Relaxed surfaces of La5Ni2Si3 (P63/m)

Miller indices refer to the conventional cell with roughly a = 16.2 Å, c = 4.3 Å. A slab's termination, or an adsorbate's site, needn't be the most stable one. Unless it was free, the lattice is the bulk crystal's, which may come from another functional.

A (10-10) slab (20 La, 8 Ni and 12 Si atoms, net moment 5.5 μB), relaxed in r2SCAN with the first 14 atoms held:
40
Lattice="4.4221 0 0 0 16.1084 0 0 0 28.793" pbc="T T F"
Si 3.317 6.902 12.533
La 3.317 0 12.599
Si 1.106 2.236 13.305
La 3.317 12.252 13.368
La 1.106 9.008 13.537
Si 1.106 14.379 14.182
La 1.106 5.46 14.294
Ni 1.106 0.528 14.95
Ni 3.317 7.526 14.899
La 3.317 2.594 15.554
Si 3.317 9.784 15.666
La 3.317 15.155 16.311
Si 3.317 5.818 16.543
La 1.106 11.91 16.48
La 3.317 5.206 7.834
La 1.106 10.216 7.773
Ni 2.218 7.928 8.201
Ni 4.415 7.928 8.201
La 3.317 1.184 8.912
Si 1.106 3.466 9.195
La 3.317 13.332 9.831
Si 1.106 15.566 10.33
La 1.106 6.459 10.383
La 3.317 9.356 10.501
Ni 1.106 1.753 10.916
Si 1.106 11.473 11.137
La 3.317 3.679 11.53
Ni 1.106 13.777 11.866
La 1.106 8.058 17.244
Si 1.106 1.032 17.416
La 1.106 4.196 18.045
Ni 3.317 10.372 17.962
Si 3.317 12.651 18.65
Ni 3.317 6.374 18.802
La 1.106 14.631 19.415
Si 3.317 8.566 19.505
La 3.317 1.559 19.604
La 1.106 10.736 19.958
Si 3.317 4.526 20.151
La 1.106 6.597 20.803

A (13-41) slab (80 La, 32 Ni and 48 Si atoms, net moment 22.2 μB), relaxed in r2SCAN with the first 71 atoms held:
160
Lattice="16.7043 0 0 -4.2548 20.4297 0 0 0 26.7882" pbc="T T F"
Si 1.523 10.362 11.231
Si 5.472 15.06 11.333
Si 1.649 16.426 11.409
La 0.592 7.355 11.466
Si 9.718 0.627 11.637
Si 5.847 2.131 11.584
La 4.139 12.199 11.573
Si 9.469 19.619 11.565
La 0.718 13.402 11.661
Ni 12.695 8.728 11.847
La 8.108 16.763 11.81
Ni 8.769 10.139 11.915
La 4.39 18.033 11.945
La 0.83 19.451 11.86
La 11.618 5.84 12.011
La 7.761 7.325 11.973
La 16.341 0.887 12.054
La 15.469 4.347 12.06
Ni 12.666 14.803 12.074
Ni 1.756 4.673 12.188
La 4.747 4.999 12.316
La 3.875 8.46 12.321
Ni 3.296 14.973 12.302
La 12.456 2.021 12.403
La 8.598 3.506 12.365
La 11.571 11.743 12.43
Ni 7.522 0.619 12.529
La -1.573 10.325 12.516
Ni 7.193 19.637 12.461
La 7.853 13.013 12.566
Si 10.498 8.72 12.739
La -1.461 16.374 12.715
Si 14.37 7.215 12.792
Si 6.492 10.157 12.811
La 11.823 17.577 12.803
La 2.92 1.991 12.91
Si -2.391 13.35 12.966
Si 10.489 14.716 13.042
Si -2.266 19.413 13.144
Ni 2.341 6.231 13.644
Si 2.694 13.478 14.143
Si 6.643 18.175 14.245
Si 2.819 19.541 14.321
La 1.762 10.47 14.377
Si 14.895 2.305 14.476
Si 10.889 3.742 14.549
Si 7.017 5.247 14.496
La 5.31 15.314 14.485
La 1.889 16.517 14.573
La 9.279 19.878 14.722
La 6.256 2.136 14.772
Ni 13.865 11.843 14.759
Ni 9.939 13.255 14.827
La 9.815 0.719 14.857
La 12.789 8.956 14.923
La 8.931 10.441 14.885
La 0.807 4.002 14.966
La -0.065 7.463 14.972
Ni -2.868 17.919 14.986
Ni 2.927 7.788 15.1
La 5.918 8.114 15.227
La 5.046 11.575 15.233
Ni 4.466 18.088 15.214
La 13.626 5.136 15.315
La 9.769 6.621 15.277
La 12.742 14.858 15.342
Ni 12.618 2.322 15.373
Ni 8.692 3.734 15.441
La -0.402 13.441 15.428
La 9.024 16.129 15.478
La -0.29 19.489 15.627
La -0.431 4.248 8.464
Si 0.331 7.286 8.471
Ni 12.072 20.264 8.454
Si 4.378 11.974 8.608
La 2.989 9.2 8.705
Si 0.462 13.396 8.691
La -0.414 10.42 8.81
La 6.866 13.781 8.814
La -0.264 16.341 8.918
Si 8.266 16.465 8.857
Si 4.254 17.807 8.935
Si 0.406 19.365 8.895
La 3.218 14.888 9.013
La 10.609 3.006 9.123
La 6.727 4.471 9.089
La 10.838 18.064 9.094
La 14.206 1.208 9.198
La 3.746 1.841 9.211
La 2.782 5.502 9.223
Ni 2.133 11.869 9.347
La 7.448 0.396 9.422
Ni 11.695 5.649 9.402
Ni 7.579 7.182 9.406
La 6.977 19.312 9.429
Ni 5.992 16.484 9.515
Ni 0.284 1.698 9.637
Si 9.42 5.812 9.634
La 13.998 7.262 9.559
La 6.682 9.971 9.648
Ni 11.495 11.711 9.648
Ni 2.102 17.9 9.579
Si 13.429 4.128 9.737
La 10.484 8.928 9.7
Si 5.277 7.161 9.837
La -2.626 13.304 9.842
La 10.604 14.486 9.894
La -2.502 19.265 9.888
Si 13.293 10.264 10.035
Si 9.201 11.743 10.126
Ni 1.581 3.397 10.343
Si 13.269 16.291 10.25
La 0.519 0.302 15.577
La 4.079 5.043 15.719
Si -1.167 10.327 15.838
Si 11.662 11.837 15.768
Si 7.707 13.267 15.818
Si -1.234 16.484 15.908
Si 11.676 17.837 15.95
Si 3.164 2.087 16.084
Ni 3.479 9.256 16.834
Si 3.887 16.569 17.049
Si 12.189 0.736 17.166
Si 8.102 2.206 17.259
La 2.944 13.615 17.336
La 6.519 18.411 17.388
La 3.053 19.584 17.437
Si -0.56 5.338 17.451
Si 7.955 8.368 17.539
Ni 9.897 0.761 17.645
La 14.702 2.531 17.633
La 10.906 3.559 17.583
Si 11.996 6.717 17.624
La 7.396 5.212 17.701
Ni -1.681 15.001 17.724
Ni 4.471 11.109 17.8
Ni 11.116 16.419 17.774
Ni 2.544 0.605 17.921
Ni 13.839 5.355 17.87
Ni 9.722 6.889 17.861
La 1.991 7.009 17.875
La 13.943 12.096 17.925
La 10.125 13.581 17.928
La 1.065 10.692 18.031
La 7.065 11.231 18.137
La 6.354 14.766 18.126
La 14.721 8.049 18.214
La 10.783 9.529 18.181
La -2.782 18.056 18.266
Si 0.054 13.551 18.385
Si 12.878 15.139 18.368
Si 8.813 16.405 18.422
La 0.704 16.563 18.357
La 5.112 2.055 18.489
La 10.27 19.092 18.454
Si 0.281 0.506 18.576
La 1.705 3.275 18.574
Si -0.027 19.525 18.601
Si 4.347 5.176 18.738
La 5.141 8.178 18.777

A (13-41) slab (80 La, 32 Ni and 48 Si atoms, net moment 22.6 μB), relaxed in r2SCAN with the first 63 atoms held:
160
Lattice="16.7043 0 0 -4.2548 20.4297 0 0 0 27.1855" pbc="T T F"
La 0.807 4.002 11.453
La -0.065 7.463 11.459
Ni -2.868 17.919 11.472
Ni 2.927 7.788 11.586
La 5.918 8.114 11.714
La 5.046 11.575 11.72
Ni 4.466 18.088 11.701
La 13.626 5.136 11.801
La 9.769 6.621 11.763
La 12.742 14.858 11.829
Ni 12.618 2.322 11.859
Ni 8.692 3.734 11.927
La -0.402 13.441 11.914
La 9.024 16.129 11.964
Si 11.668 11.835 12.137
La -0.29 19.489 12.113
La 0.544 0.263 12.202
Si -1.164 10.33 12.19
Si 7.663 13.272 12.21
La 4.091 5.107 12.309
Si -1.221 16.465 12.365
Si 11.66 17.831 12.441
Si 3.159 2.099 12.543
Ni 3.512 9.346 13.042
Si 3.865 16.593 13.542
Si 12.069 0.861 13.644
Si 8.245 2.227 13.72
La 2.933 13.586 13.776
Si -0.639 5.42 13.875
Si 12.06 6.857 13.947
Si 8.188 8.362 13.894
La 6.48 18.43 13.883
La 3.059 19.633 13.971
La 14.704 2.564 14.12
La 7.426 5.252 14.17
Ni -1.668 14.958 14.157
Ni 11.11 16.37 14.225
La 10.986 3.834 14.256
La 13.959 12.071 14.321
La 10.102 13.556 14.283
Ni 2.558 0.604 14.384
La 1.978 7.117 14.365
La 1.106 10.578 14.371
Ni 4.097 10.904 14.498
Ni 9.892 0.774 14.612
La 7.089 11.23 14.626
La 6.217 14.69 14.632
La 14.797 8.252 14.713
La 10.94 9.737 14.675
La -2.792 17.973 14.741
Ni 13.789 5.438 14.771
Ni 9.863 6.849 14.839
La 0.768 16.556 14.826
La 10.194 19.244 14.876
La 5.135 2.175 15.025
Si 12.839 14.95 15.049
La 1.714 3.378 15.113
Si 0.007 13.446 15.102
Si 8.833 16.388 15.122
La 5.262 8.222 15.221
Si -0.05 19.581 15.277
Si 0.381 0.517 15.353
Si 4.33 5.215 15.455
La 0.801 6.971 7.981
Si 5.624 15.11 8.113
Si 1.62 16.554 8.147
La 4.305 12.418 8.184
La 8.066 16.953 8.244
La 0.75 13.707 8.276
Si 9.531 19.626 8.349
Si 9.68 0.429 8.385
Si 5.807 2.031 8.37
La 0.876 19.483 8.365
La 11.767 6.061 8.522
La 7.859 7.526 8.454
La 4.378 17.955 8.462
La 16.248 0.86 8.578
La 15.344 4.294 8.569
La 4.869 4.911 8.631
La 12.416 1.956 8.791
La 8.6 3.471 8.79
Ni 1.343 4.387 8.814
Ni 3.328 15.026 8.789
La 3.946 8.476 8.923
Ni 7.537 0.577 9.009
Ni 12.854 8.708 9.008
Ni 8.731 10.156 9.007
Ni 12.675 14.811 9.031
Ni 7.208 19.595 8.958
La -1.536 10.309 9.099
La 11.661 11.978 9.117
La 7.885 13.042 9.088
Si 14.583 7.157 9.176
Si 10.573 8.819 9.205
Si 6.435 10.216 9.272
La -1.462 16.44 9.258
La 11.804 17.612 9.294
La 2.904 2.009 9.36
Si -2.235 13.367 9.388
Si 10.388 14.872 9.49
Si -2.291 19.456 9.636
Ni 2.47 6.143 9.946
Si 2.692 13.486 10.596
La 1.759 10.481 10.815
Si 6.632 18.196 10.766
Si 2.852 19.542 10.813
Si 14.855 2.306 10.899
Si 10.904 3.762 10.918
Si 7.033 5.26 10.859
La 5.332 15.273 11.105
Ni 13.87 11.866 11.207
La 1.87 16.519 11.153
Ni 9.954 13.327 11.267
La 9.289 19.889 11.32
La 6.252 2.134 11.351
La 9.845 0.782 11.452
La 8.942 10.47 11.549
La 12.812 8.983 11.572
Ni 4.244 12.182 16.345
Si 9.248 5.295 16.404
Si 5.022 19.744 16.443
Si 13.277 3.852 16.526
La 11.934 1.119 16.845
La 4.102 16.753 16.803
Si 0.598 8.388 16.859
La 8.519 2.361 16.973
La -0.845 5.601 17.027
Si 9.125 11.413 16.979
La 12.022 6.662 17.082
Si 13.157 9.777 17.058
Ni 5.596 13.835 17.056
Ni -0.506 18.108 17.108
Ni 12.307 19.528 17.172
Ni 3.718 3.699 17.339
Ni 11.072 3.957 17.326
La 8.627 8.233 17.279
Ni -1.715 8.381 17.274
Ni 10.882 9.918 17.284
La -1.592 15.185 17.26
La 11.318 16.698 17.253
La 3.083 10.055 17.468
La 2.114 13.724 17.473
La 8.36 14.35 17.486
La -0.859 11.085 17.61
La 11.946 12.568 17.579
La 7.454 17.949 17.581
La 2.639 0.691 17.667
Si 1.196 16.641 17.788
Si -2.659 18.207 17.751
Si 10.027 19.559 17.82
La 1.855 19.667 17.781
La 15.694 1.797 17.867
Si 5.396 2.194 17.994
La 2.936 6.325 18.001
Si 1.472 3.596 18.07
La 6.428 5.146 18.06
Si 5.565 8.288 18.207
La 6.298 11.33 18.247
Ni 6.213 15.738 18.198
Si 9.519 5.013 18.685

A (22-41) slab (80 La, 32 Ni and 48 Si atoms, net moment 19.5 μB), relaxed in r2SCAN with the first 57 atoms held:
160
Lattice="18.3766 0 0 -2.8035 18.1615 0 0 0 27.3883" pbc="T T F"
Si 1.768 0.073 11.531
Si 6.465 3.913 11.54
La 8.72 13.794 11.543
Si 16.273 7.123 11.705
La 14.896 4.265 11.788
Si 2.429 11.061 11.75
La 0.921 8.218 11.915
Ni -0.606 5.334 12.126
Ni 4.001 9.302 12.093
La 5.449 11.916 12.163
Ni 9.534 0.364 12.305
La 5.22 15.835 12.344
La 16.062 10.146 12.62
Si -1.091 13.117 12.552
La 12.281 1.476 12.698
Ni 12.77 14.892 12.659
Si 8.253 16.667 12.766
Ni 0.432 11.259 13.013
La 1.943 13.949 12.974
Ni 5.965 2.321 13.225
Ni 10.572 6.289 13.192
La 1.713 17.868 13.155
La 9.045 3.405 13.403
La 13.447 7.357 13.53
Si 7.537 0.561 13.568
Si 12.069 4.499 13.613
Si 3.501 7.71 13.778
Si 8.199 11.55 13.787
La -1.558 15.99 13.775
La 15.845 0.87 13.94
Si 17.224 3.709 13.872
La 1.757 5.073 13.939
La 6.429 8.921 13.959
La 11.109 12.757 13.984
Ni 13.834 16.133 14.148
La 0.985 1.347 14.312
La 5.665 5.184 14.337
La 10.337 9.032 14.357
Si 13.247 10.396 14.424
La 14.626 13.235 14.355
Si 3.896 2.555 14.509
Si 8.593 6.395 14.518
La 10.849 16.276 14.521
Si 0.025 9.605 14.682
Si 4.557 13.543 14.728
La 17.024 6.747 14.766
La 3.049 10.7 14.892
Ni 1.522 7.816 15.104
Ni 6.129 11.784 15.071
La 7.577 14.398 15.14
La 10.151 0.156 15.321
Ni 11.662 2.846 15.282
Si 1.038 15.599 15.529
La -0.187 12.628 15.597
Ni 14.898 17.374 15.636
Si 13.185 0.987 15.744
La 14.409 3.958 15.676
La 8.991 14.19 7.922
La 15.974 0.36 7.989
La 2.201 4.178 7.997
La 6.753 7.832 8.022
Si 17.899 2.76 8.121
Si 4.078 6.583 8.134
La 12.251 11.258 8.153
La 12.48 14.963 8.201
Si 10.22 17.008 8.157
La 1.581 0.403 8.402
La 6.107 4.098 8.421
La 10.342 8.118 8.441
Ni 9.359 10.973 8.518
La 6.756 11.364 8.642
Si 15.249 16.167 8.621
Si 8.71 5.631 8.731
Si 4.306 1.755 8.815
La 12.794 1.903 8.926
Si 14.217 4.639 8.881
La 17.179 5.676 8.918
Si 0.292 8.399 8.948
Ni 15.726 2.847 9.114
Ni 1.899 6.821 9.112
La 3.308 9.477 9.108
La 3.301 13.533 9.343
La 14.055 7.66 9.566
Si 6.352 14.199 9.616
Si 15.065 10.549 9.732
Ni 10.466 12.714 9.698
La 7.401 17.214 9.731
Ni 4.757 15.885 9.821
Ni 16.692 8.776 9.985
La -0.188 11.399 9.97
Ni 8.46 3.796 10.202
La -0.396 15.505 10.153
Ni 1.055 18.085 10.237
La 6.923 1.003 10.453
La 11.321 4.895 10.473
La 14.919 13.556 10.49
Si 2.567 16.327 10.508
Si 9.94 2.044 10.641
Si 6.025 9.125 10.741
Ni 12.264 13.75 10.67
Si 1.363 5.269 10.821
Si 15.102 1.24 10.872
La -0.341 2.559 11.092
La 4.319 6.467 11.089
La 9.007 10.187 11.06
La 10.992 16.542 11.069
Si 11.139 7.876 11.41
La 12.495 10.766 11.388
La 14.47 17.062 11.387
La 3.468 2.775 11.454
La 8.121 6.578 11.494
La 4.036 16.391 15.744
Ni 2.544 13.704 16.071
La 6.673 2.24 16.245
Ni 12.753 8.788 16.184
Ni 8.178 4.804 16.256
La 11.144 5.832 16.269
La 15.62 9.746 16.293
Si 14.238 6.939 16.542
Si 9.694 2.981 16.566
La 3.361 0.352 16.738
Si 5.696 10.116 16.731
Si 1.026 6.206 16.845
Si 10.46 13.949 16.764
La 3.955 7.56 16.905
La 8.562 11.391 16.918
La 13.249 15.294 16.892
Ni 0.344 0.682 17.008
La -0.38 3.415 17.045
La 7.853 7.663 17.304
La 3.263 3.966 17.424
Si 6.117 5.172 17.406
Si 10.728 8.973 17.4
La 12.558 11.532 17.374
Si 15.394 13.115 17.367
La -1.661 15.891 17.421
Ni 3.523 10.398 17.612
Ni 8.297 14.186 17.601
La 15.743 0.725 17.705
La 0.75 9.185 17.696
La 4.986 12.995 17.702
Si 1.942 12.116 17.802
Si 6.683 15.807 17.811
La 9.63 16.696 18.081
Si 6.032 0.011 18.224
Ni 1.793 2.02 18.209
Ni 13.764 5.355 18.281
La 12.24 2.545 18.394
Ni 4.542 16.271 18.383
Si 15.252 3.579 18.525
Ni 15.101 11.136 18.513
La 1.954 15.241 18.476
La 16.486 6.384 18.695
Ni 10.37 7.174 18.778
La 8.797 4.542 19.016
La 8.854 0.355 19.056
La 13.189 8.136 19.121
Si 11.718 5.418 19.276
Si 16.248 9.305 19.292
La -0.909 12.165 19.354

A (22-41) slab (80 La, 32 Ni and 48 Si atoms, net moment 20.9 μB), relaxed in r2SCAN with the first 62 atoms held:
160
Lattice="18.3766 0 0 -2.8035 18.1615 0 0 0 27.4077" pbc="T T F"
Si 10.164 16.906 11.514
La 15.877 0.109 11.581
La 2.173 3.957 11.601
La 6.852 7.793 11.626
La 8.785 14.067 11.582
Ni 9.577 11.169 11.79
La 1.409 0.22 11.979
La 6.081 4.068 11.999
La 10.37 8.271 11.997
La 12.302 14.545 11.954
Si 8.991 5.432 12.066
Si 4.337 1.431 12.16
La 6.592 11.312 12.163
Si 15.212 15.752 12.151
Si 14.145 4.641 12.324
La 12.767 1.783 12.408
Si 0.301 8.579 12.37
La 17.169 5.736 12.534
Ni 15.642 2.852 12.746
Ni 1.873 6.82 12.713
La 3.321 9.434 12.782
Ni 4.602 16.043 12.925
La 3.091 13.353 12.963
La 13.933 7.664 13.239
Si 15.158 10.635 13.172
Ni 10.641 12.41 13.279
La 7.349 17.156 13.318
Si 6.125 14.185 13.386
Ni 16.68 8.777 13.633
La -0.185 11.467 13.594
Ni 8.444 3.807 13.812
La -0.415 15.386 13.775
Ni 1.033 18 13.844
La 6.917 0.923 14.023
La 11.319 4.875 14.15
Si 9.941 2.017 14.233
Si 2.605 16.241 14.187
Si 1.373 5.228 14.397
Si 6.07 9.068 14.406
La 14.691 13.508 14.395
Si 15.096 1.227 14.491
La -0.371 2.591 14.559
La 4.301 6.439 14.579
La 8.981 10.275 14.603
La 10.913 16.549 14.56
Ni 11.705 13.651 14.767
La 14.43 17.027 14.931
La 3.537 2.702 14.956
La 8.209 6.55 14.976
Si 11.119 7.914 15.044
La 12.498 10.753 14.975
Si 1.768 0.073 15.128
Si 6.465 3.913 15.137
La 8.72 13.794 15.14
Si 16.273 7.123 15.302
Si 2.429 11.061 15.347
La 14.896 4.265 15.385
La 0.921 8.218 15.512
Ni -0.606 5.334 15.723
Ni 4.001 9.302 15.691
La 5.449 11.916 15.76
Ni 9.534 0.364 15.902
La 13.878 10.69 7.945
La 0.027 14.321 8.332
Ni 1.391 16.981 8.292
Ni 15.151 12.979 8.425
La 4.111 18.103 8.357
Si -1.532 11.412 8.504
La 6.631 11.786 8.47
Si 2.928 15.301 8.488
Si 15.657 0.244 8.611
La -0.002 1.645 8.601
La 10.103 8.716 8.587
Si 8.116 14.537 8.631
Si 1.818 4.117 8.662
La 4.57 5.325 8.653
La 11.043 15.901 8.654
La 10.137 12.271 8.88
La 3.816 1.641 9.035
Ni 7.144 8.498 9.048
La 14.866 15.89 9.004
La 8.234 5.6 9.067
Si 6.59 3.006 9.176
Si 13.003 13.375 9.172
Si -0.71 17.239 9.226
La 4.605 8.927 9.275
Si 12.068 2.263 9.539
La 15.049 3.2 9.532
La 8.006 17.601 9.509
Si 16.475 5.954 9.564
Ni 13.555 0.417 9.713
Ni -0.316 4.366 9.707
La 1.157 6.972 9.723
La 1.169 11.064 9.864
Ni 2.517 13.561 9.942
Ni 8.36 10.302 9.982
La 11.991 5.277 10.152
Si 12.981 8.288 10.173
La 5.351 14.785 10.24
Si 4.144 11.811 10.36
Ni 14.51 6.396 10.582
La 16.109 9.022 10.556
Ni 6.31 1.275 10.803
Ni -1.086 15.538 10.845
La 15.866 12.905 11.024
La 9.197 2.427 11.083
La 1.995 16.666 11.148
Si 5.06 17.714 11.243
Si 0.514 13.766 11.284
Si 17.615 2.755 11.414
Si 3.89 6.617 11.35
La 12.544 11.082 11.405
La 5.225 15.832 15.991
La 12.336 1.435 16.106
Si -1.187 13.052 16.231
La 15.993 10.096 16.36
La 1.888 13.932 16.399
Si 8.307 16.602 16.437
Ni 0.434 11.281 16.635
Ni 12.846 14.454 16.554
Ni 10.516 6.301 16.804
Ni 6.014 2.302 16.88
La 1.707 17.886 16.857
La 9.005 3.355 16.986
La 13.408 7.297 17.036
Si 7.544 0.541 17.227
Si 11.981 4.545 17.173
Si 3.606 7.574 17.326
Si 8.275 11.41 17.41
La -1.643 15.961 17.363
Si 17.239 3.756 17.49
La 1.818 5.05 17.529
Ni 13.728 16.296 17.494
La 15.84 0.932 17.622
La 6.426 8.865 17.564
La 11.088 12.579 17.675
Si 3.885 2.642 17.898
Si 8.442 6.392 17.932
La 10.295 8.881 17.936
Si 13.164 10.342 17.905
La 1.097 1.455 18.027
La 5.718 5.018 17.96
La 14.514 13.15 18.094
Si 0.003 9.621 18.237
Ni 6.122 11.752 18.226
La 17.064 6.787 18.251
Ni 1.501 7.855 18.264
La 2.962 10.512 18.3
La 10.9 16.256 18.317
Ni 11.844 2.609 18.43
Si 4.53 13.409 18.417
La 7.501 14.225 18.709
La 10.255 0.09 18.802
Ni 15.127 17.622 18.756
Si 0.964 15.643 18.885
La -0.078 12.71 19.129
Ni 2.391 13.806 19.055
Si 13.262 0.981 19.18
La 14.115 3.874 19.206
La 3.822 16.189 19.496

A (10-11) slab (60 La, 24 Ni and 36 Si atoms, net moment 16.8 μB), relaxed in r2SCAN with the first 45 atoms held:
120
Lattice="16.1084 0 0 8.0542 14.6344 0 0 0 28.1784" pbc="T T F"
La 20.307 8.172 11.803
La 10.792 0.462 11.928
La 8.054 7.439 12.035
Si 14.957 7.376 12.055
La 22.875 14.601 12.085
La 11.746 6.457 12.347
Ni 16.108 2.672 12.387
La 12.417 13.522 12.427
La 17.396 5.378 12.689
La 16.108 12.54 12.738
Si 9.206 12.603 12.718
La 5.316 4.883 12.846
La 19.964 11.807 12.97
La 9.316 3.89 13.161
Ni 8.582 10.348 13.433
La 13.31 2.883 13.48
La 13.515 9.723 13.631
Si 6.325 9.617 13.665
Si 4.546 1.773 13.832
Si 10.29 8.781 13.93
La 17.062 9.002 13.86
La 1.511 0.758 14.153
Si 8.561 0.756 14.154
Ni 6.282 0.13 14.352
Ni 5.755 7.423 14.36
Si 20.769 14.505 14.434
Ni 16.108 3.341 14.494
Ni 9.826 6.551 14.636
Si 19.502 6.81 14.554
Ni 18.408 13.893 14.629
Si 7.548 5.925 14.835
La 14.597 5.923 14.835
La 7.101 12.314 15.129
Si 13.872 12.535 15.059
Si 11.563 4.909 15.157
Si 17.838 11.699 15.324
La 10.648 11.592 15.358
La 2.798 3.798 15.509
Ni 15.581 10.967 15.556
La 6.792 2.792 15.828
La 20.307 9.508 16.018
La 10.792 1.798 16.143
La 14.821 1.303 16.3
Si 14.957 8.712 16.271
La 8.054 8.776 16.251
La 22.984 13.028 7.86
La 8.005 6.461 8.242
La 16.678 3.49 8.283
La 11.79 5.19 8.272
Si 14.809 5.853 8.262
Ni 15.576 0.677 8.375
La 12.358 12.346 8.4
Si 9.314 11.341 8.724
La 5.238 3.544 8.832
La 16.185 11.511 8.919
La 9.197 2.54 9.027
La 20.054 10.5 8.961
La 13.058 1.431 9.078
Ni 8.606 9.136 9.277
La 13.512 8.393 9.45
La 17.077 7.49 9.65
Si 6.326 8.43 9.59
Si 4.527 0.469 9.715
Si 10.362 7.49 9.764
La 9.634 14.108 9.836
Ni 5.693 6.209 10.058
Ni 14.385 13.538 10.097
Si 16.646 14.189 10.104
Ni 15.864 2.047 10.215
Si 20.797 13.143 10.178
Ni 9.737 5.227 10.328
Si 3.366 5.401 10.325
Ni 18.412 12.591 10.381
Si 7.467 4.557 10.559
Si 11.458 3.541 10.819
Si 13.825 11.219 10.799
La 14.447 4.561 10.906
La 7.079 11.011 10.975
Si 17.883 10.277 11.069
Ni 15.578 9.635 11.207
La 10.669 10.251 11.228
La 2.788 2.492 11.299
La 6.788 1.511 11.667
La 11.781 7.722 16.548
La 4.282 0.251 16.638
Ni 16.395 3.725 16.757
La 17.336 6.754 16.779
Si 9.158 13.947 17.048
La 16.107 13.874 16.96
La 5.348 6.17 17.056
La 20.049 13.104 17.147
La 9.278 5.196 17.331
Ni 8.617 11.638 17.68
La 13.508 11.027 17.837
La 13.55 4.176 17.875
Si 6.375 10.902 17.947
Si 4.403 3.163 18.138
Si 10.283 9.975 18.073
La 17.071 10.345 18.117
Si 8.524 2.038 18.409
Si 12.723 1.244 18.52
Ni 6.168 1.413 18.505
Ni 5.754 8.629 18.541
La 1.5 2.08 18.593
Si 19.445 8.144 18.621
Ni 16.41 5.041 18.661
Ni 10.414 0.505 18.777
Ni 9.925 7.666 18.775
Si 7.599 7.26 18.897
Si 13.735 13.793 19.041
La 14.424 7.254 19.112
Si 11.591 5.957 19.195
La 23.032 13.673 19.162
Ni 15.706 12.627 19.403
La 10.627 12.704 19.366
Si 18.006 12.918 19.359
La 6.736 4.013 19.725
La 18.671 5.424 19.703
La 20.426 10.463 20.026
La 10.829 2.813 20.148
